Relaxed structures: P21/m Pt6Si5(001) on Fm-3m TiC(100)

4 cells of Pt6Si5(001) on 9 of TiC(100), with [010] along [01-3]; the film is strained by +1.5% and −4.5% in the plane and +1.4% along its normal. The learned potential PET-MAD placed the film on the substrate, for up to three pairs of terminations. DFT then relaxed up to 6 Å on each side of the interface, with the rest of the substrate held and the rest of the film rigid, and the same atoms of each slab alone.

The interface (54 C, 48 Pt, 40 Si and 54 Ti atoms), relaxed in r2SCAN+rVV10:
196
Lattice="3.0589 6.1178 0 -12.2356 3.0589 0 0 0 40.32" pbc="T T F"
C -0.001 0 6.823
C -9.178 3.059 6.823
C -6.119 3.059 6.823
C -3.06 3.059 6.823
C -0.001 3.059 6.823
C -9.178 6.118 6.823
C -6.119 6.118 6.823
C -3.06 6.118 6.823
C -0.001 6.118 6.823
Ti -4.59 1.53 6.924
Ti -1.531 1.53 6.924
Ti -10.708 4.589 6.924
Ti -7.649 4.589 6.924
Ti -4.59 4.589 6.924
Ti -1.531 4.589 6.924
Ti 1.528 4.589 6.924
Ti -7.649 7.648 6.924
Ti -4.59 7.648 6.924
Ti -0.001 0.002 9.013
C -4.59 1.529 8.996
C -1.531 1.529 8.996
Ti -9.178 3.061 9.013
Ti -6.119 3.061 9.013
Ti -3.06 3.061 9.013
Ti -0.001 3.061 9.013
C -10.708 4.588 8.996
C -7.649 4.588 8.996
C -4.59 4.588 8.996
C -1.531 4.588 8.996
C 1.528 4.588 8.996
Ti -9.178 6.12 9.013
Ti -6.119 6.12 9.013
Ti -3.06 6.12 9.013
Ti -0.001 6.12 9.013
C -7.649 7.647 8.996
C -4.59 7.647 8.996
C -9.177 3.058 11.15
C -6.118 3.058 11.15
C -3.059 3.058 11.15
C 0 3.058 11.15
C -9.177 6.117 11.15
C -6.118 6.117 11.15
C -3.059 6.117 11.15
C 0 6.117 11.15
C 3.059 6.117 11.15
Ti -4.589 1.532 11.157
Ti -1.53 1.532 11.157
Ti -10.707 4.591 11.157
Ti -7.648 4.591 11.157
Ti -4.589 4.591 11.157
Ti -1.53 4.591 11.157
Ti 1.528 4.591 11.157
Ti -7.648 7.65 11.157
Ti -4.589 7.65 11.157
Ti 0.002 0.002 13.298
C -4.588 1.534 13.321
C -1.527 1.536 13.322
Ti -9.17 3.059 13.306
Ti -6.117 3.058 13.307
Ti -3.056 3.063 13.308
Ti 0 3.066 13.304
C -10.702 4.588 13.315
C -7.647 4.589 13.316
C -4.589 4.589 13.336
C -1.528 4.594 13.311
C 1.526 4.592 13.311
Ti -9.174 6.114 13.301
Ti -6.116 6.116 13.303
Ti -3.055 6.12 13.311
Ti -0.002 6.118 13.307
C -7.645 7.647 13.322
C -4.589 7.647 13.321
Ti -1.512 1.536 15.431
Ti -10.701 4.582 15.434
Ti -7.645 4.591 15.449
Ti -4.589 4.587 15.438
Ti 1.533 4.593 15.433
Ti -7.648 7.645 15.425
Ti -4.58 1.538 15.457
C -12.225 3.061 15.469
C -9.178 3.053 15.488
C -6.117 3.06 15.489
C -3.058 3.069 15.514
C 0.005 3.056 15.476
Ti -1.533 4.593 15.457
C -9.178 6.125 15.457
C -6.117 6.116 15.508
C -3.064 6.11 15.493
C 0.019 6.14 15.466
Ti -4.591 7.635 15.455
Ti -6.123 3.032 17.532
Ti 0.017 3.041 17.528
Ti -9.202 6.135 17.498
Ti 0.054 6.173 17.507
Ti -9.152 9.162 17.528
C -4.583 1.542 17.624
Ti -9.177 3.062 17.56
Ti -3.058 3.078 17.603
C -10.676 4.582 17.645
C -7.684 4.617 17.634
C -1.49 4.616 17.593
C 1.517 4.582 17.603
Ti -6.132 6.129 17.567
Ti -3.053 6.117 17.56
C -4.582 7.628 17.619
C -1.484 1.538 17.697
C -7.679 7.662 17.693
C -4.624 4.575 17.808
Si -1.115 5.023 19.407
Si -7.848 5.052 19.518
Pt 1.098 4.447 19.69
Pt -4.463 7.456 19.693
Pt -0.801 1.189 19.774
Pt -4.646 1.376 19.814
Pt -5.737 4.234 19.875
Pt -10.138 4.625 19.876
Pt -8.377 7.436 19.913
Si -9.473 2.435 20.271
Si -2.655 2.482 20.33
Pt -3.164 4.751 20.282
Si 0.523 2.644 21.288
Si -6.136 2.475 21.427
Si 2.251 5.561 21.486
Si -4.893 5.761 21.561
Si -7.628 7.092 22.145
Si -0.788 7.071 22.089
Pt -1.514 1.8 22.324
Si -9.529 4.386 22.326
Pt -6.984 4.697 22.325
Pt -5.288 8.004 22.28
Pt 0.013 4.725 22.351
Si -2.515 4.308 22.485
Pt 0.768 2.382 23.867
Pt -6.168 2.464 23.892
Pt -4.616 5.504 23.938
Pt 2.25 5.561 23.891
Pt -10.27 2.711 23.955
Pt -3.409 2.692 23.982
Pt -8.684 6.025 23.978
Pt -1.755 6.025 23.983
Si -1.333 1.605 24.808
Si -6.686 4.664 24.808
Si 0.197 4.664 24.808
Si -5.157 7.723 24.808
Si -4.769 1.603 25.683
Si -10.122 4.662 25.683
Si -3.24 4.662 25.683
Si -8.593 7.721 25.683
Pt -9.633 2.462 26.718
Pt -2.751 2.462 26.718
Pt -6.751 2.763 26.65
Pt 0.131 2.763 26.65
Pt -8.104 5.521 26.718
Pt -1.221 5.521 26.718
Pt -5.222 5.822 26.65
Pt 1.661 5.822 26.65
Si -11.621 3.625 27.683
Si -4.738 3.625 27.683
Si -10.091 6.684 27.683
Si -3.209 6.684 27.683
Si -8.177 3.621 28.558
Si -1.294 3.621 28.558
Si -6.647 6.68 28.558
Si 0.235 6.68 28.558
Pt -6.148 2.385 29.382
Pt 0.735 2.385 29.382
Pt -4.618 5.443 29.382
Pt 2.264 5.443 29.382
Pt -10.254 2.787 29.485
Pt -3.371 2.787 29.485
Pt -8.724 5.846 29.485
Pt -1.842 5.846 29.485
Pt -7.987 3.479 31.017
Pt -1.104 3.479 31.017
Pt -6.457 6.537 31.017
Pt 0.426 6.537 31.017
Si -0.284 1.062 31.12
Si -5.637 4.12 31.12
Si 1.246 4.12 31.12
Si -4.108 7.179 31.12
Si -10.157 2.711 31.942
Si -3.274 2.711 31.942
Si -8.627 5.77 31.942
Si -1.745 5.77 31.942
Pt -11.868 3.731 33.331
Pt -4.985 3.731 33.331
Pt -10.338 6.79 33.331
Pt -3.456 6.79 33.331
Si -7.166 2.922 33.383
Si -0.283 2.922 33.383
Si -5.636 5.981 33.383
Si 1.246 5.981 33.383
Pt -3.776 1.088 33.546
Pt -9.129 4.147 33.546
Pt -2.247 4.147 33.546
Pt -7.6 7.206 33.546

The strained slab of P21/m Pt6Si5(001) alone (48 Pt and 40 Si atoms), relaxed in r2SCAN+rVV10:
88
Lattice="3.0589 6.1178 0 -12.2356 3.0589 0 0 0 26.88" pbc="T T F"
Pt -0.372 1.021 6.662
Si -9.208 2.309 6.75
Si -2.318 2.305 6.747
Pt -5.709 4.126 6.657
Pt 1.199 4.196 6.655
Si -7.678 5.354 6.728
Si -0.807 5.352 6.73
Pt -4.168 7.211 6.661
Pt -4.478 1.487 6.807
Pt -2.966 4.55 6.835
Pt -9.838 4.553 6.829
Pt -8.31 7.607 6.806
Si -6.165 2.49 8.224
Si 0.674 2.513 8.162
Si -4.704 5.577 8.207
Si 2.222 5.55 8.264
Si -3.734 1.025 8.972
Si -7.566 7.153 8.965
Pt -1.474 1.814 9.128
Si -9.265 4.206 9.091
Si -2.385 4.204 9.083
Pt -0.011 4.741 9.149
Pt -6.889 4.771 9.139
Pt -5.302 7.911 9.131
Pt 0.791 2.425 10.649
Pt -4.58 5.498 10.648
Pt -6.134 2.473 10.664
Pt 2.264 5.539 10.661
Pt -10.251 2.786 10.769
Pt -3.362 2.799 10.775
Pt -8.666 6 10.767
Pt -1.792 5.991 10.761
Si -1.31 1.612 11.591
Si -6.663 4.671 11.591
Si 0.219 4.671 11.591
Si -5.134 7.73 11.591
Si -4.747 1.61 12.466
Si -10.1 4.669 12.466
Si -3.217 4.669 12.466
Si -8.57 7.728 12.466
Pt -6.729 2.77 13.434
Pt 0.154 2.77 13.434
Pt -5.199 5.829 13.434
Pt 1.683 5.829 13.434
Pt -9.611 2.469 13.501
Pt -2.728 2.469 13.501
Pt -8.081 5.528 13.501
Pt -1.199 5.528 13.501
Si -11.598 3.632 14.467
Si -4.716 3.632 14.467
Si -10.069 6.691 14.467
Si -3.186 6.691 14.467
Si -8.154 3.628 15.342
Si -1.271 3.628 15.342
Si -6.625 6.687 15.342
Si 0.258 6.687 15.342
Pt -6.125 2.392 16.166
Pt 0.757 2.392 16.166
Pt -4.596 5.451 16.166
Pt 2.287 5.45 16.166
Pt -10.231 2.794 16.268
Pt -3.349 2.794 16.268
Pt -8.702 5.853 16.268
Pt -1.819 5.853 16.268
Pt -7.964 3.486 17.8
Pt -1.081 3.486 17.8
Pt -6.434 6.545 17.8
Pt 0.448 6.545 17.8
Si -0.261 1.069 17.904
Si -5.615 4.128 17.904
Si 1.268 4.128 17.904
Si -4.085 7.186 17.904
Si -10.134 2.718 18.726
Si -3.252 2.718 18.726
Si -8.605 5.777 18.726
Si -1.722 5.777 18.726
Pt -11.845 3.738 20.114
Pt -4.962 3.738 20.114
Pt -10.316 6.797 20.114
Pt -3.433 6.797 20.114
Si -7.143 2.929 20.166
Si -0.261 2.929 20.166
Si -5.614 5.988 20.166
Si 1.269 5.988 20.166
Pt -3.754 1.095 20.33
Pt -9.107 4.154 20.33
Pt -2.224 4.154 20.33
Pt -7.577 7.213 20.33

The interface (54 C, 48 Pt, 40 Si and 54 Ti atoms), relaxed in r2SCAN+rVV10:
196
Lattice="3.0589 6.1178 0 -12.2356 3.0589 0 0 0 40.32" pbc="T T F"
C -0.001 0 6.692
C -9.178 3.059 6.692
C -6.119 3.059 6.692
C -3.06 3.059 6.692
C -0.001 3.059 6.692
C -9.178 6.118 6.692
C -6.119 6.118 6.692
C -3.06 6.118 6.692
C -0.001 6.118 6.692
Ti -4.59 1.53 6.793
Ti -1.531 1.53 6.793
Ti -10.708 4.589 6.793
Ti -7.649 4.589 6.793
Ti -4.59 4.589 6.793
Ti -1.531 4.589 6.793
Ti 1.528 4.589 6.793
Ti -7.649 7.648 6.793
Ti -4.59 7.648 6.793
Ti -0.001 0.002 8.882
C -4.59 1.529 8.866
C -1.531 1.529 8.866
Ti -9.178 3.061 8.882
Ti -6.119 3.061 8.882
Ti -3.06 3.061 8.882
Ti -0.001 3.061 8.882
C -10.708 4.588 8.866
C -7.649 4.588 8.866
C -4.59 4.588 8.866
C -1.531 4.588 8.866
C 1.528 4.588 8.866
Ti -9.178 6.12 8.882
Ti -6.119 6.12 8.882
Ti -3.06 6.12 8.882
Ti -0.001 6.12 8.882
C -7.649 7.647 8.866
C -4.59 7.647 8.866
Ti -4.589 1.532 11.027
Ti -1.53 1.532 11.027
C -9.177 3.058 11.019
C -6.118 3.058 11.019
C -3.059 3.058 11.019
C 0 3.058 11.019
Ti -10.707 4.591 11.027
Ti -7.648 4.591 11.027
Ti -4.589 4.591 11.027
Ti -1.53 4.591 11.027
Ti 1.528 4.591 11.027
C -9.177 6.117 11.019
C -6.118 6.117 11.019
C -3.059 6.117 11.019
C 0 6.117 11.019
C 3.059 6.117 11.019
Ti -7.648 7.65 11.027
Ti -4.589 7.65 11.027
C -4.581 1.526 13.185
C -1.522 1.523 13.196
Ti -9.17 3.049 13.181
Ti -6.114 3.051 13.172
Ti -3.053 3.052 13.177
Ti 0.008 3.054 13.17
C -10.7 4.577 13.184
C -7.641 4.579 13.186
C -4.581 4.58 13.198
C -1.521 4.585 13.186
C 1.534 4.58 13.185
Ti -9.171 6.107 13.175
Ti -6.115 6.108 13.179
Ti -3.05 6.114 13.174
Ti 0.005 6.111 13.175
C -7.641 7.636 13.193
C -4.584 7.641 13.188
Ti -9.168 9.166 13.171
Ti -4.561 1.527 15.32
Ti -1.511 1.518 15.299
C 0.007 3.04 15.338
Ti -10.696 4.564 15.311
Ti -7.638 4.57 15.325
Ti -4.567 4.579 15.311
Ti -1.516 4.567 15.316
Ti 1.543 4.579 15.303
C -9.169 6.096 15.331
C -3.046 6.098 15.325
Ti -7.636 7.622 15.318
Ti -4.589 7.629 15.316
C -9.172 3.027 15.37
C -6.102 3.049 15.353
C -3.033 3.043 15.381
C -6.107 6.101 15.38
C 0.024 6.117 15.356
C -9.163 9.157 15.353
Ti -6.105 3.043 17.389
Ti 0.021 3.051 17.379
Ti -9.189 6.064 17.379
Ti -3.017 6.088 17.356
Ti 0.025 6.113 17.415
Ti -9.134 9.13 17.402
C -4.552 1.518 17.461
Ti -9.177 3.03 17.476
Ti -3.034 3.061 17.5
C -10.68 4.558 17.471
C -7.64 4.573 17.459
C -1.49 4.584 17.485
C 1.521 4.57 17.499
Ti -6.119 6.078 17.465
C -4.585 7.628 17.495
C -1.461 1.481 17.628
C -4.535 4.563 17.552
C -7.661 7.617 17.561
Si 1.384 4.298 19.403
Si -4.407 7.372 19.354
Pt -5.047 1.348 19.499
Si -0.94 1.355 19.483
Pt -7.729 4.596 19.529
Pt -1.049 4.715 19.551
Pt -10.869 4.875 19.569
Pt -8.444 7.333 19.577
Pt -4.057 5.051 19.679
Si -5.747 3.522 20.074
Pt -9.238 2.379 20.312
Pt -2.692 2.51 20.327
Pt 1.137 5.97 21.177
Pt -0.3 3.05 21.725
Si -9.161 4.388 21.715
Pt -5.684 6.076 21.753
Pt -7.169 3.159 21.915
Si -2.219 4.379 21.858
Pt -9.792 6.621 21.931
Si -3.758 1.211 22.024
Pt -11.346 3.498 21.995
Pt -2.873 6.601 21.997
Si -7.615 7.36 21.962
Pt -4.408 3.563 22.174
Si -0.712 1.404 23.425
Si 0.841 4.444 23.406
Si -4.528 7.501 23.441
Si -6.087 4.492 23.535
Si -10.701 3.096 24.236
Si -9.083 6.082 24.192
Si -2.237 6.14 24.249
Pt 0.244 6.662 24.186
Si -3.688 3.036 24.309
Pt -8.32 3.64 24.318
Pt -1.324 3.698 24.273
Pt -6.711 6.766 24.259
Pt -0.63 1.323 25.866
Pt -5.983 4.382 25.866
Pt 0.9 4.382 25.866
Pt -4.454 7.441 25.866
Pt -4.713 1.692 25.968
Pt -10.066 4.75 25.968
Pt -3.183 4.75 25.968
Pt -8.536 7.809 25.968
Si -8.057 3.554 26.784
Si -1.174 3.554 26.784
Si -6.527 6.612 26.784
Si 0.355 6.612 26.784
Si -11.493 3.552 27.659
Si -4.61 3.552 27.659
Si -9.963 6.611 27.659
Si -3.081 6.611 27.659
Pt -1.239 1.653 28.626
Pt -6.593 4.712 28.626
Pt 0.29 4.712 28.626
Pt -5.063 7.771 28.626
Pt -4.121 1.352 28.694
Pt -9.475 4.411 28.694
Pt -2.592 4.411 28.694
Pt -7.945 7.469 28.694
Si -6.128 2.522 29.689
Si 0.754 2.522 29.689
Si -4.599 5.581 29.689
Si 2.284 5.581 29.689
Si -9.506 2.491 30.583
Si -2.623 2.491 30.583
Si -7.976 5.55 30.583
Si -1.094 5.55 30.583
Pt -0.691 1.294 31.424
Pt -4.709 1.651 31.365
Pt -6.044 4.353 31.424
Pt 0.839 4.353 31.424
Pt -10.062 4.71 31.365
Pt -3.179 4.71 31.365
Pt -4.514 7.412 31.424
Pt -8.533 7.769 31.365
Pt -9.417 2.417 33.174
Pt -2.534 2.417 33.174
Si -6.948 2.93 33.215
Si -0.065 2.93 33.215
Pt -7.887 5.475 33.174
Pt -1.005 5.475 33.174
Si -5.418 5.989 33.215
Si 1.464 5.989 33.215
Si -4.792 1.656 33.751
Si -10.145 4.715 33.751
Si -3.262 4.715 33.751
Si -8.615 7.774 33.751

The strained slab of P21/m Pt6Si5(001) alone (48 Pt and 40 Si atoms), relaxed in r2SCAN+rVV10:
88
Lattice="3.0589 6.1178 0 -12.2356 3.0589 0 0 0 28" pbc="T T F"
Si -0.454 0.965 6.902
Si -5.804 4.072 6.892
Si 1.07 4.057 6.887
Si -4.27 7.056 6.899
Pt -5.226 1.828 7.069
Pt -3.642 4.822 7.063
Pt -10.56 4.871 7.054
Pt -9.028 7.911 7.069
Pt -7.703 5.331 7.416
Pt -0.826 5.313 7.438
Pt -2.412 2.114 7.457
Pt -6.23 8.211 7.453
Pt -6.993 2.88 8.995
Pt -0.11 2.874 8.994
Si -8.979 4.043 8.964
Si -2.101 4.043 9.026
Pt -5.433 5.894 9.019
Pt 1.456 5.897 9.022
Si -3.594 0.968 9.203
Si -7.426 7.088 9.213
Pt -11.112 3.243 9.363
Pt -4.243 3.229 9.374
Pt -9.591 6.298 9.366
Pt -2.702 6.314 9.361
Si -0.495 1.203 10.736
Si -5.87 4.237 10.744
Si 1.02 4.232 10.745
Si -4.323 7.32 10.734
Si -8.872 5.883 11.547
Si -1.998 5.895 11.55
Pt -6.48 6.507 11.545
Pt 0.403 6.502 11.544
Si -3.528 2.849 11.558
Si -10.41 2.854 11.554
Pt -8.012 3.433 11.562
Pt -1.133 3.441 11.554
Pt -0.401 1.094 13.155
Pt -5.755 4.153 13.155
Pt 1.128 4.153 13.155
Pt -4.225 7.212 13.155
Pt -4.484 1.462 13.257
Pt -9.837 4.521 13.257
Pt -2.955 4.521 13.257
Pt -8.308 7.58 13.257
Si -7.828 3.324 14.073
Si -0.946 3.324 14.073
Si -6.299 6.383 14.073
Si 0.584 6.383 14.073
Si -11.264 3.322 14.948
Si -4.382 3.322 14.948
Si -9.735 6.381 14.948
Si -2.852 6.381 14.948
Pt -1.011 1.424 15.915
Pt -6.364 4.483 15.915
Pt 0.518 4.482 15.915
Pt -4.834 7.541 15.915
Pt -3.893 1.122 15.983
Pt -9.246 4.181 15.983
Pt -2.363 4.181 15.983
Pt -7.716 7.24 15.983
Si -5.9 2.293 16.978
Si 0.983 2.293 16.978
Si -4.37 5.352 16.978
Si 2.512 5.352 16.978
Si -2.395 2.262 17.872
Si -7.748 5.321 17.872
Si -0.865 5.321 17.872
Si -6.218 8.38 17.872
Pt -0.462 1.065 18.713
Pt -4.481 1.422 18.654
Pt -5.816 4.124 18.713
Pt 1.067 4.124 18.713
Pt -9.834 4.481 18.654
Pt -2.951 4.481 18.654
Pt -4.286 7.183 18.713
Pt -8.304 7.54 18.654
Pt -2.306 2.187 20.463
Si -6.719 2.701 20.504
Si 0.163 2.701 20.504
Pt -7.659 5.246 20.463
Pt -0.776 5.246 20.463
Si -5.19 5.76 20.504
Si 1.693 5.76 20.504
Pt -6.129 8.305 20.463
Si -4.563 1.427 21.04
Si -9.916 4.485 21.04
Si -3.034 4.485 21.04
Si -8.387 7.544 21.04

The interface (54 C, 48 Pt, 40 Si and 54 Ti atoms), relaxed in r2SCAN+rVV10:
196
Lattice="3.0589 6.1178 0 -12.2356 3.0589 0 0 0 40.32" pbc="T T F"
C -0.001 0 6.736
C -9.178 3.059 6.736
C -6.119 3.059 6.736
C -3.06 3.059 6.736
C -0.001 3.059 6.736
C -9.178 6.118 6.736
C -6.119 6.118 6.736
C -3.06 6.118 6.736
C -0.001 6.118 6.736
Ti -4.59 1.53 6.837
Ti -1.531 1.53 6.837
Ti -10.708 4.589 6.837
Ti -7.649 4.589 6.837
Ti -4.59 4.589 6.837
Ti -1.531 4.589 6.837
Ti 1.528 4.589 6.837
Ti -7.649 7.648 6.837
Ti -4.59 7.648 6.837
Ti -0.001 0.002 8.926
C -4.59 1.529 8.909
C -1.531 1.529 8.909
Ti -9.178 3.061 8.926
Ti -6.119 3.061 8.926
Ti -3.06 3.061 8.926
Ti -0.001 3.061 8.926
C -10.708 4.588 8.909
C -7.649 4.588 8.909
C -4.59 4.588 8.909
C -1.531 4.588 8.909
C 1.528 4.588 8.909
Ti -9.178 6.12 8.926
Ti -6.119 6.12 8.926
Ti -3.06 6.12 8.926
Ti -0.001 6.12 8.926
C -7.649 7.647 8.909
C -4.59 7.647 8.909
Ti -4.589 1.532 11.07
Ti -1.53 1.532 11.07
C -9.177 3.058 11.062
C -6.118 3.058 11.062
C -3.059 3.058 11.062
C 0 3.058 11.062
Ti -10.707 4.591 11.07
Ti -7.648 4.591 11.07
Ti -4.589 4.591 11.07
Ti -1.53 4.591 11.07
Ti 1.528 4.591 11.07
C -9.177 6.117 11.062
C -6.118 6.117 11.062
C -3.059 6.117 11.062
C 0 6.117 11.062
C 3.059 6.117 11.062
Ti -7.648 7.65 11.07
Ti -4.589 7.65 11.07
C -4.591 1.529 13.246
C -1.536 1.527 13.229
Ti -9.173 3.057 13.218
Ti -6.118 3.059 13.214
Ti -3.058 3.054 13.22
Ti -0.005 3.061 13.209
C -10.709 4.586 13.223
C -7.643 4.589 13.231
C -4.589 4.588 13.229
C -1.532 4.588 13.238
C 1.526 4.589 13.234
Ti -9.18 6.121 13.217
Ti -6.121 6.121 13.214
Ti -3.057 6.124 13.224
Ti -0.002 6.119 13.219
Ti 3.057 6.117 13.22
C -7.646 7.648 13.227
C -4.587 7.651 13.232
Ti -10.694 4.577 15.332
Ti -7.658 4.591 15.348
Ti -4.573 4.59 15.333
Ti -4.594 1.517 15.37
Ti -1.54 1.508 15.363
C -9.166 3.068 15.405
C -6.115 3.053 15.426
C -3.067 3.06 15.407
C -0.006 3.056 15.362
Ti -1.537 4.596 15.366
Ti 1.529 4.59 15.356
C -9.18 6.117 15.403
C -6.117 6.122 15.365
C -3.055 6.125 15.42
C -0.011 6.122 15.428
C 3.053 6.11 15.397
Ti -7.653 7.649 15.366
Ti -4.579 7.648 15.366
Ti -0.006 3.015 17.356
Ti -6.11 6.097 17.383
C -1.514 1.504 17.535
Ti -12.179 3.083 17.499
Ti -9.191 3.089 17.498
Ti -6.094 3.1 17.451
Ti -3.073 3.107 17.463
C -10.703 4.586 17.51
C -4.599 4.591 17.521
Ti -9.219 6.112 17.487
Ti -0.006 6.106 17.521
C -7.636 7.658 17.484
C -7.615 4.605 17.584
C -1.558 4.562 17.557
C 1.508 4.564 17.596
Ti -3.102 6.084 17.558
C -4.598 7.644 17.569
C -4.608 1.551 17.7
Si -1.359 1.602 19.412
Si 1.079 4.274 19.408
Si -4.87 7.408 19.397
Si -4.392 1.684 19.535
Si -7.373 4.918 19.453
Pt -7.476 7.387 19.542
Pt -1.345 4.004 19.628
Si -11.564 3.401 20.227
Pt -8.679 3.254 20.389
Si -3.21 5.889 20.448
Pt 0.163 6.225 20.367
Si -9.497 6.069 20.491
Pt -3.762 3.652 20.97
Pt -6.391 4.292 21.79
Pt -5.055 1.351 21.857
Pt -1.009 1.215 22.004
Pt 0.298 4.017 21.97
Pt -10.461 4.5 22.01
Pt -4.828 7.106 21.956
Pt -8.693 7.772 22.03
Si -1.884 3.388 22.494
Si -8.363 3.335 22.815
Si 0.003 6.319 22.822
Si -6.9 6.372 22.767
Si -4.84 3.377 23.357
Si -10.278 6.464 23.546
Si -3.341 6.388 23.633
Si -11.817 3.401 23.769
Pt -2.927 4.209 24.528
Pt -6.896 4.507 24.606
Pt -5.383 7.621 24.639
Pt -4.438 1.247 24.65
Pt -1.585 1.472 24.675
Pt -9.765 4.292 24.7
Pt -0.024 4.59 24.671
Pt -8.271 7.219 24.705
Si -6.415 2.337 25.642
Si 0.468 2.337 25.642
Si -4.885 5.396 25.642
Si 1.997 5.396 25.642
Si -2.971 2.333 26.517
Si -8.324 5.392 26.517
Si -1.441 5.392 26.517
Si -6.794 8.451 26.517
Pt -0.961 1.135 27.336
Pt -6.314 4.194 27.336
Pt 0.569 4.194 27.336
Pt -4.785 7.253 27.336
Pt -5.046 1.507 27.433
Pt -10.399 4.566 27.433
Pt -3.516 4.566 27.433
Pt -8.869 7.625 27.433
Pt -2.774 2.19 29.023
Si -7.248 2.782 29.026
Si -0.365 2.782 29.026
Pt -8.127 5.249 29.023
Pt -1.245 5.249 29.023
Si -5.718 5.841 29.026
Si 1.164 5.841 29.026
Pt -6.598 8.308 29.023
Si -4.912 1.367 29.847
Si -10.265 4.426 29.847
Si -3.382 4.426 29.847
Si -8.735 7.485 29.847
Pt -6.535 2.383 31.219
Pt 0.347 2.383 31.219
Pt -5.006 5.442 31.219
Pt 1.877 5.442 31.219
Si -1.808 1.585 31.531
Si -7.162 4.644 31.531
Si -0.279 4.644 31.531
Si -5.632 7.703 31.531
Pt -10.678 2.756 31.58
Pt -3.795 2.756 31.58
Pt -9.148 5.815 31.58
Pt -2.266 5.815 31.58
Pt -8.415 3.432 33.167
Pt -1.532 3.432 33.167
Pt -6.885 6.491 33.167
Pt -0.003 6.49 33.167
Pt -0.273 0.799 33.577
Si -4.997 1.613 33.624
Pt -5.626 3.858 33.577
Pt 1.256 3.858 33.577
Si -10.35 4.672 33.624
Si -3.468 4.672 33.624
Pt -4.097 6.917 33.577
Si -8.821 7.731 33.624

The strained slab of P21/m Pt6Si5(001) alone (48 Pt and 40 Si atoms), relaxed in r2SCAN+rVV10:
88
Lattice="3.0589 6.1178 0 -12.2356 3.0589 0 0 0 28" pbc="T T F"
Si -4.757 7.497 6.947
Si 0.829 4.307 7.003
Si -1 1.63 7.056
Si -6.966 5.077 7.218
Pt -7.17 7.356 7.172
Pt -1.518 4.058 7.293
Si -9.382 6.127 7.452
Si -3.38 2.669 7.577
Pt -8.634 3.517 7.619
Pt 0.036 6.47 7.627
Si -11.308 3.348 7.78
Si -2.805 6.221 7.777
Pt -4.902 1.777 9.205
Pt -3.55 4.43 9.289
Pt -6.404 4.265 9.354
Pt 0.474 4.267 9.441
Pt -10.291 4.875 9.35
Pt -4.794 7.3 9.413
Pt -8.874 7.536 9.423
Pt -0.959 1.137 9.463
Si -8.436 3.401 10.183
Si -1.545 3.352 10.21
Si -6.872 6.423 10.191
Si -0.028 6.467 10.202
Si -11.712 3.339 11.041
Si -3.321 6.369 10.973
Si -4.913 3.368 11.096
Si -10.275 6.484 11.156
Pt -4.45 1.121 12.093
Pt -1.553 1.465 12.128
Pt -9.778 4.213 12.112
Pt -2.889 4.224 12.122
Pt -6.896 4.524 12.105
Pt -0.024 4.533 12.131
Pt -8.225 7.286 12.149
Pt -5.36 7.561 12.107
Si -6.399 2.327 13.108
Si 0.483 2.327 13.108
Si -4.87 5.386 13.108
Si 2.013 5.386 13.108
Si -2.955 2.323 13.983
Si -8.308 5.382 13.983
Si -1.426 5.382 13.983
Si -6.779 8.441 13.983
Pt -0.945 1.125 14.802
Pt -6.298 4.184 14.802
Pt 0.584 4.184 14.802
Pt -4.769 7.243 14.802
Pt -5.03 1.497 14.899
Pt -10.383 4.556 14.899
Pt -3.501 4.556 14.899
Pt -8.854 7.615 14.899
Pt -2.758 2.18 16.489
Si -7.232 2.772 16.492
Si -0.35 2.772 16.492
Pt -8.112 5.239 16.489
Pt -1.229 5.239 16.489
Si -5.703 5.831 16.492
Si 1.18 5.831 16.492
Pt -6.582 8.298 16.489
Si -4.896 1.357 17.313
Si -10.249 4.416 17.313
Si -3.367 4.416 17.313
Si -8.72 7.475 17.313
Pt -6.52 2.373 18.685
Pt 0.363 2.373 18.685
Pt -4.99 5.432 18.685
Pt 1.892 5.432 18.685
Si -1.793 1.575 18.997
Pt -10.662 2.746 19.046
Pt -3.78 2.746 19.046
Si -7.146 4.634 18.997
Si -0.263 4.634 18.997
Pt -9.133 5.805 19.046
Pt -2.25 5.805 19.046
Si -5.617 7.693 18.997
Pt -8.399 3.422 20.633
Pt -1.516 3.422 20.633
Pt -6.869 6.481 20.633
Pt 0.013 6.481 20.633
Pt -0.258 0.789 21.043
Pt -5.611 3.848 21.043
Pt 1.272 3.848 21.043
Pt -4.081 6.907 21.043
Si -4.982 1.603 21.09
Si -10.335 4.662 21.09
Si -3.452 4.662 21.09
Si -8.805 7.721 21.09
